Relaxed structures from a DFT study of an O vacancy near the interface of amorphous SiO2 on monolayer MoS2

They can include metastable forms and reference structures, such as a clean host or a free molecule. Learned potentials proposed many of the starting structures, and made any amorphous part.

A reaction's end (H10Mo16O85S32Si41), relaxed in r2SCAN+rVV10:
184
Lattice="12.6898 0 0 0 10.9897 0 0 0 22.2049" pbc="T T T"
S 0.993 0.075 1.607
S 4.166 0.078 1.599
S 7.342 0.075 1.602
S 10.516 0.071 1.606
S 2.579 2.83 1.596
S 5.758 2.825 1.596
S 8.933 2.817 1.599
S 12.1 2.821 1.596
S 0.996 5.577 1.599
S 4.167 5.571 1.6
S 7.337 5.564 1.601
S 10.516 5.572 1.593
S 2.586 8.322 1.622
S 5.755 8.323 1.597
S 8.932 8.331 1.6
S 12.09 8.319 1.612
Mo 4.17 1.913 3.149
Mo 7.347 7.404 3.145
Mo 0.998 1.91 3.155
Mo 7.341 1.907 3.155
Mo 10.519 1.904 3.159
Mo 2.582 4.659 3.158
Mo 5.753 4.653 3.156
Mo 8.932 4.653 3.15
Mo 12.1 4.657 3.15
Mo 0.991 7.403 3.163
Mo 4.175 7.399 3.158
Mo 10.508 7.401 3.157
Mo 8.927 10.149 3.164
Mo 12.099 10.15 3.168
Mo 2.584 10.16 3.166
Mo 5.754 10.155 3.159
S 0.997 0.084 4.723
S 4.17 0.095 4.71
S 7.338 0.081 4.718
S 10.51 0.073 4.72
S 2.585 2.825 4.711
S 5.754 2.823 4.713
S 8.929 2.823 4.711
S 12.107 2.83 4.705
S 0.991 5.57 4.717
S 4.17 5.57 4.716
S 7.345 5.572 4.707
S 10.51 5.567 4.702
S 2.584 8.32 4.716
S 5.767 8.314 4.703
S 8.919 8.311 4.71
S 12.092 8.314 4.724
H 4.58 8.622 7.082
H 11.186 1.563 7.159
H 11.807 6.799 7.384
O 4.483 9.526 7.393
H 8.365 1.977 7.482
O 10.721 3.986 7.674
H 10.118 8.253 7.707
O 9.598 9.075 7.733
H 1.049 2.936 7.773
O 10.93 6.658 7.754
O 7.108 9.826 7.944
Si 10.482 2.431 8.114
O 8.918 2.031 8.266
Si 5.588 10.075 8.443
O 5.269 0.651 8.65
Si 10.709 5.293 8.631
Si 8.329 9.079 8.719
O 3.086 2.085 8.948
Si 1.515 2.404 9.063
O 7.878 7.587 9.156
O 9.239 5.373 9.286
O 0.714 1.017 9.432
Si 4.563 1.795 9.531
O 5.49 3.107 9.456
O 6.517 5.428 9.51
O 11.15 2.307 9.601
O 11.914 5.188 9.696
Si 7.925 6.146 9.841
O 5.495 9.303 9.857
O 8.631 9.853 10.102
O 3.955 5.057 10.248
Si 12.019 1.121 10.282
O 1.187 3.477 10.255
Si 5.463 4.486 10.288
O 11.1 10.776 10.312
O 1.581 6.067 10.401
Si 0.492 4.887 10.639
O 3.688 7.593 10.645
Si 3.07 6.165 11.012
Si 4.495 8.906 11.042
Si 9.624 10.715 10.999
O 9.035 1.235 11.137
O 4.464 1.461 11.111
O 3.414 10.086 11.285
O 8.01 6.08 11.461
O 12.437 1.471 11.815
O 5.788 4.357 11.876
O 10.476 5.981 11.986
Si 3.714 0.455 12.121
O 9.076 3.661 12.182
O 0.1 4.977 12.228
O 6.921 2.136 12.439
Si 8.543 2.141 12.379
Si 9.07 5.282 12.377
O 5.405 8.706 12.372
O 0.676 10.055 12.413
O 9.699 10.095 12.508
O 2.317 1.117 12.58
O 3.046 5.958 12.628
O 12.47 7.59 12.707
Si 0.775 0.655 12.755
Si 11.82 6.119 12.871
Si 5.997 3.298 13.07
O 4.702 0.037 13.34
Si 0.625 8.773 13.396
Si 5.745 9.793 13.534
O 7.262 10.316 13.475
O 9.019 1.325 13.72
O 4.6 2.775 13.71
O 2.146 8.233 13.65
Si 8.816 10.689 13.749
O 8.828 5.563 13.94
Si 2.711 6.749 14
O 0.343 0.887 14.291
O 6.807 3.934 14.333
O 11.372 5.97 14.428
O 12.665 9.302 14.8
O 1.533 6.025 14.874
O 4.077 6.839 14.882
O 5.531 9.076 14.955
Si 9.878 6.02 15.073
O 9.308 10.063 15.138
Si 4.008 2.869 15.219
O 2.753 3.853 15.206
O 9.301 7.457 15.529
Si 0.196 10.77 15.467
O 3.532 1.418 15.73
Si 4.767 7.954 15.827
Si 6.707 3.702 15.933
Si 1.735 4.838 15.964
O 5.129 3.471 16.238
Si 9.212 8.896 16.245
O 9.901 4.996 16.324
O 1.564 10.737 16.325
O 11.697 0.27 16.406
O 7.525 2.369 16.39
O 0.437 3.962 16.431
O 3.608 8.693 16.685
O 7.333 4.932 16.793
Si 2.595 0.841 16.911
O 5.863 7.381 16.896
O 7.824 9.117 17.081
O 10.504 8.938 17.203
O 2.37 5.461 17.326
O 9.532 1.107 17.535
Si 8.807 4.911 17.517
O 1.794 2.039 17.637
Si 11.098 0.85 17.782
Si 8.297 2.097 17.802
Si 0.533 3.057 17.802
Si 6.62 8.404 17.929
O 3.529 0.07 17.976
O 11.883 2.228 18.139
Si 3.797 9.467 18.099
O 8.895 3.518 18.332
O 9.112 6.144 18.492
O 5.396 9.351 18.489
H 6.725 0.782 18.747
O 12.626 8.524 18.736
Si 11.114 9.11 18.688
O 7.288 1.538 18.935
Si 2.042 5.248 18.918
O 0.907 4.073 19.007
O 11.229 10.718 18.957
O 2.69 8.852 19.1
O 7.347 7.82 19.252
H 3.913 4.129 19.428
O 1.47 6.59 19.579
Si 8.834 7.256 19.636
Si 1.279 8.192 19.599
O 3.389 4.873 19.733
O 10.044 8.349 19.657
O 8.816 6.634 21.121
O 0.953 8.751 21.077
H 8.061 6.11 21.404
H 1.653 8.707 21.739

A reaction's end (H10Mo16O85S32Si41), relaxed in HSE06+D3(BJ):
184
Lattice="12.6898 0 0 0 10.9897 0 0 0 22.2049" pbc="T T T"
S 0.875 0.207 1.541
S 4.048 0.214 1.542
S 7.218 0.21 1.541
S 10.395 0.204 1.542
S 2.463 2.962 1.541
S 5.635 2.956 1.545
S 8.807 2.954 1.537
S 11.982 2.96 1.528
S 0.881 5.713 1.537
S 4.048 5.7 1.544
S 7.214 5.691 1.547
S 10.397 5.708 1.538
S 5.634 8.453 1.54
S 8.813 8.459 1.536
S 2.471 8.453 1.571
S 11.97 8.451 1.552
Mo 0.876 2.042 3.071
Mo 4.049 2.043 3.079
Mo 7.223 2.041 3.08
Mo 10.396 2.044 3.07
Mo 2.462 4.791 3.081
Mo 5.631 4.784 3.084
Mo 8.813 4.785 3.074
Mo 11.981 4.796 3.065
Mo 0.87 7.536 3.085
Mo 4.055 7.527 3.082
Mo 7.23 7.533 3.065
Mo 10.389 7.536 3.08
Mo 2.465 10.294 3.084
Mo 5.633 10.288 3.079
Mo 8.801 10.28 3.077
Mo 11.982 10.283 3.084
S 0.879 0.215 4.617
S 4.049 0.219 4.618
S 7.219 0.21 4.618
S 10.382 0.209 4.602
S 2.458 2.956 4.616
S 5.636 2.953 4.621
S 8.813 2.956 4.614
S 11.984 2.976 4.585
S 0.869 5.703 4.616
S 4.047 5.7 4.622
S 7.228 5.704 4.61
S 10.394 5.7 4.61
S 5.65 8.442 4.595
S 8.799 8.447 4.608
S 2.463 8.454 4.616
S 11.973 8.451 4.623
H 4.846 8.733 6.787
H 10.989 0.998 6.904
O 11.852 1.372 7.099
O 4.53 9.428 7.368
H 1.298 7.697 7.46
O 11.285 3.946 7.719
H 12.09 6.878 7.711
H 10.162 8.204 7.69
O 9.578 8.976 7.667
O 11.179 6.632 7.892
O 7.109 9.749 7.99
Si 12.044 2.571 8.164
H 1.32 7.482 8.177
Si 5.574 10.023 8.443
O 5.171 0.587 8.643
Si 10.949 5.22 8.679
Si 8.344 8.964 8.701
O 2.985 2.106 8.817
O 9.399 5.228 9.139
O 7.965 7.446 9.12
Si 1.433 2.302 9.231
O 5.416 3.049 9.4
Si 4.449 1.768 9.459
O 6.692 5.218 9.451
O 11.358 2.15 9.614
Si 8.083 5.978 9.749
O 0.889 0.841 9.806
O 12.017 5.095 9.88
O 5.47 9.286 9.871
O 8.698 9.736 10.072
O 4.109 5.12 10.247
Si 5.549 4.406 10.253
O 11.144 10.651 10.431
Si 12.086 0.97 10.463
O 1.315 3.399 10.455
O 1.679 5.981 10.49
O 3.677 7.599 10.716
Si 0.61 4.811 10.807
O 4.309 1.475 11.045
Si 9.633 10.598 11.024
O 9.057 1.131 11.127
Si 3.174 6.133 11.066
Si 4.494 8.908 11.075
O 3.402 10.069 11.321
O 8.177 5.929 11.365
O 5.87 4.252 11.84
O 12.371 1.377 12.01
O 10.587 5.865 12.04
Si 3.685 0.454 12.121
O 9.166 3.552 12.214
Si 8.599 2.045 12.383
O 0.222 4.945 12.386
Si 9.171 5.174 12.377
O 5.428 8.716 12.388
O 6.98 2.063 12.453
O 0.719 10.005 12.53
O 9.633 9.969 12.523
O 2.313 1.086 12.676
O 3.166 5.893 12.676
O 12.493 7.552 12.788
Si 0.79 0.6 12.89
Si 11.886 6.07 12.967
Si 6.054 3.231 13.069
O 4.736 0.062 13.295
Si 0.68 8.706 13.481
Si 5.73 9.798 13.558
O 7.254 10.288 13.572
O 9.077 1.23 13.715
O 4.651 2.729 13.707
O 2.191 8.14 13.689
Si 8.82 10.608 13.781
O 8.869 5.516 13.916
Si 2.775 6.669 14.041
O 6.85 3.87 14.336
O 0.401 0.815 14.431
O 11.388 5.949 14.505
O 1.601 5.937 14.909
O 4.124 6.788 14.935
O 0.067 9.214 14.904
O 5.446 9.095 14.972
Si 9.873 5.975 15.091
Si 4.056 2.788 15.217
O 2.799 3.764 15.219
O 9.346 9.991 15.158
O 9.275 7.398 15.556
Si 0.266 10.675 15.578
O 3.58 1.344 15.746
Si 6.746 3.632 15.935
Si 4.781 7.931 15.861
Si 1.794 4.745 15.992
O 5.177 3.379 16.234
O 9.885 4.94 16.328
Si 9.221 8.838 16.272
O 7.582 2.31 16.39
O 1.631 10.668 16.429
O 11.752 0.147 16.503
O 0.497 3.876 16.469
O 7.338 4.863 16.811
O 3.628 8.618 16.76
O 5.914 7.37 16.89
Si 2.67 0.788 16.957
O 7.84 9.1 17.103
O 10.499 8.856 17.241
O 2.438 5.356 17.351
Si 8.81 4.851 17.533
O 9.597 1.08 17.556
O 1.879 1.99 17.682
Si 11.144 0.778 17.846
Si 8.34 2.04 17.808
Si 0.601 2.983 17.845
O 3.618 0.026 18.014
Si 6.652 8.37 17.951
O 11.968 2.132 18.193
Si 3.83 9.417 18.154
O 8.911 3.463 18.349
O 9.123 6.073 18.512
O 5.423 9.282 18.543
H 6.75 0.724 18.717
O 12.645 8.477 18.729
Si 11.125 9.036 18.717
O 7.328 1.459 18.923
Si 2.087 5.191 18.939
O 0.959 4.013 19.041
O 11.212 10.639 19.018
O 2.7 8.842 19.151
O 7.387 7.772 19.258
H 3.928 4.074 19.537
O 1.504 6.55 19.544
Si 1.291 8.146 19.6
Si 8.856 7.183 19.656
O 10.083 8.252 19.691
O 3.418 4.843 19.787
O 8.803 6.558 21.134
O 0.929 8.668 21.078
H 8.01 6.109 21.432
H 1.621 8.649 21.746

A reaction's end (H10Mo16O85S32Si41), relaxed in HSE06+D3(BJ):
184
Lattice="12.6898 0 0 0 10.9897 0 0 0 22.2049" pbc="T T T"
S 0.893 0.088 1.641
S 4.067 0.091 1.633
S 7.244 0.087 1.637
S 10.417 0.084 1.641
S 2.48 2.841 1.633
S 5.659 2.836 1.631
S 8.834 2.828 1.636
S 12.001 2.833 1.634
S 0.896 5.587 1.635
S 4.067 5.58 1.634
S 7.241 5.575 1.632
S 10.419 5.583 1.629
S 5.656 8.334 1.631
S 8.835 8.344 1.632
S 11.994 8.332 1.642
S 2.487 8.334 1.657
Mo 0.899 1.921 3.172
Mo 4.071 1.925 3.165
Mo 7.242 1.918 3.171
Mo 10.419 1.916 3.176
Mo 2.483 4.67 3.174
Mo 5.655 4.665 3.17
Mo 8.833 4.665 3.165
Mo 12 4.668 3.168
Mo 0.891 7.414 3.176
Mo 4.075 7.409 3.17
Mo 7.25 7.414 3.157
Mo 10.41 7.414 3.17
Mo 2.485 10.172 3.18
Mo 5.654 10.167 3.172
Mo 8.828 10.161 3.179
Mo 12 10.162 3.182
S 0.898 0.094 4.718
S 4.07 0.106 4.704
S 7.239 0.091 4.712
S 10.412 0.084 4.715
S 2.486 2.836 4.707
S 5.655 2.835 4.708
S 8.829 2.836 4.706
S 12.009 2.841 4.701
S 0.891 5.582 4.712
S 4.072 5.581 4.71
S 7.247 5.584 4.7
S 10.409 5.58 4.697
S 2.485 8.331 4.708
S 5.669 8.322 4.69
S 8.821 8.322 4.702
S 11.994 8.326 4.715
H 4.693 8.711 6.92
H 11.149 1.564 7.136
H 11.889 6.813 7.404
O 4.508 9.539 7.366
H 8.351 2.145 7.481
H 1.109 2.918 7.732
O 10.774 3.991 7.67
O 11.002 6.659 7.736
H 10.129 8.205 7.701
O 9.592 9.012 7.71
O 7.12 9.792 7.934
Si 10.487 2.446 8.103
O 8.912 2.112 8.255
Si 5.605 10.062 8.428
Si 10.765 5.302 8.615
O 5.301 0.635 8.668
Si 8.338 9.05 8.71
O 3.112 2.055 8.944
Si 1.543 2.384 9.029
O 7.885 7.574 9.189
O 9.296 5.397 9.262
O 0.722 1.006 9.379
Si 4.585 1.776 9.537
O 5.508 3.087 9.462
O 6.585 5.375 9.512
O 11.161 2.28 9.58
O 11.962 5.196 9.682
Si 7.973 6.124 9.844
O 5.493 9.275 9.828
O 8.661 9.852 10.067
O 1.205 3.458 10.214
O 4.021 5.066 10.248
Si 12.042 1.102 10.251
Si 5.512 4.463 10.294
O 11.121 10.762 10.306
O 1.637 6.035 10.386
Si 0.536 4.872 10.617
O 3.71 7.585 10.684
Si 3.114 6.146 11.017
Si 4.527 8.898 11.039
Si 9.643 10.699 10.984
O 9.054 1.216 11.134
O 4.476 1.45 11.115
O 3.449 10.074 11.29
O 8.064 6.037 11.46
O 12.489 1.438 11.775
O 5.825 4.331 11.882
O 10.521 5.949 11.98
Si 3.741 0.44 12.127
O 9.134 3.632 12.195
O 0.145 4.962 12.204
O 5.466 8.719 12.348
Si 8.588 2.119 12.384
Si 9.122 5.25 12.381
O 0.72 10.022 12.409
O 6.972 2.133 12.465
O 9.7 10.063 12.484
O 2.344 1.085 12.598
O 3.072 5.916 12.626
Si 0.801 0.624 12.739
O 12.495 7.571 12.7
Si 11.863 6.094 12.856
Si 6.048 3.294 13.088
O 4.735 0.026 13.338
Si 0.661 8.742 13.39
Si 5.777 9.787 13.531
O 7.291 10.31 13.506
O 2.167 8.18 13.65
O 9.073 1.292 13.711
O 4.663 2.769 13.743
Si 8.85 10.662 13.741
O 8.89 5.54 13.941
Si 2.742 6.704 13.998
O 0.328 0.86 14.259
O 6.855 3.945 14.341
O 11.427 5.94 14.413
O 0.024 9.279 14.792
O 1.586 5.97 14.886
O 4.114 6.808 14.861
O 5.535 9.055 14.936
Si 9.941 6.002 15.067
O 9.36 10.032 15.12
O 2.816 3.813 15.25
Si 4.088 2.859 15.255
Si 0.253 10.749 15.443
O 9.371 7.44 15.515
O 3.651 1.407 15.787
Si 4.797 7.921 15.806
Si 6.776 3.706 15.939
Si 1.789 4.799 15.986
Si 9.255 8.873 16.23
O 1.656 10.733 16.234
O 5.205 3.483 16.259
O 9.972 4.997 16.33
O 11.793 0.226 16.435
O 7.591 2.367 16.378
O 0.499 3.917 16.454
O 3.639 8.633 16.682
O 7.414 4.922 16.803
Si 2.663 0.802 16.904
O 5.906 7.349 16.858
O 7.854 9.083 17.044
O 10.524 8.921 17.212
O 2.408 5.435 17.346
O 9.606 1.094 17.494
Si 8.886 4.89 17.524
O 1.842 1.977 17.64
Si 11.159 0.819 17.785
Si 8.372 2.077 17.777
Si 0.599 3.007 17.817
Si 6.659 8.365 17.895
O 3.549 10.987 17.982
Si 3.826 9.399 18.095
O 11.946 2.187 18.157
O 8.975 3.488 18.317
O 9.186 6.096 18.528
O 5.427 9.289 18.473
H 6.802 0.762 18.715
O 12.652 8.508 18.742
Si 11.14 9.087 18.693
O 7.373 1.506 18.909
Si 2.079 5.222 18.933
O 0.985 4.014 19.024
O 11.249 10.692 18.965
O 2.72 8.78 19.093
O 7.395 7.777 19.206
H 3.988 4.179 19.446
O 1.459 6.547 19.579
Si 8.872 7.228 19.637
Si 1.3 8.151 19.601
O 10.077 8.322 19.661
O 3.432 4.894 19.754
O 8.812 6.641 21.133
O 0.991 8.713 21.078
H 8.043 6.142 21.415
H 1.673 8.63 21.751
